Relaxed surfaces of Sr2HfO4 (Pbca)

Miller indices refer to the conventional cell with roughly a = 5.8 Å, b = 5.8 Å, c = 12.5 Å. A slab's termination, or an adsorbate's site, needn't be the most stable one. Unless it was free, the lattice is the bulk crystal's, which may come from another functional.

A (001) slab (4 Hf, 16 O and 8 Sr atoms), relaxed in r2SCAN:
28
Lattice="5.7473 0 0 0 5.8105 0 0 0 25.9217" pbc="T T F"
O 3.019 3.247 7.714
O 0.146 5.469 7.714
Sr 5.562 3.038 7.85
Sr 2.688 5.678 7.85
O 4.045 1.188 9.522
O 1.172 1.717 9.522
Hf 5.736 0.006 9.735
Hf 2.863 2.899 9.735
O 4.577 4.098 9.952
O 1.703 4.618 9.952
Sr 2.997 0.071 11.692
Sr 0.123 2.834 11.692
O 5.674 0.302 11.824
O 2.8 2.603 11.824
O 5.674 3.207 14.098
O 2.8 5.508 14.098
Sr 2.997 2.977 14.229
Sr 0.123 5.739 14.229
O 4.577 1.193 15.969
O 1.703 1.713 15.969
Hf 5.736 2.911 16.186
Hf 2.863 5.804 16.186
O 4.045 4.093 16.399
O 1.172 4.623 16.399
Sr 5.562 0.133 18.072
Sr 2.688 2.773 18.072
O 3.019 0.342 18.208
O 0.146 2.563 18.208
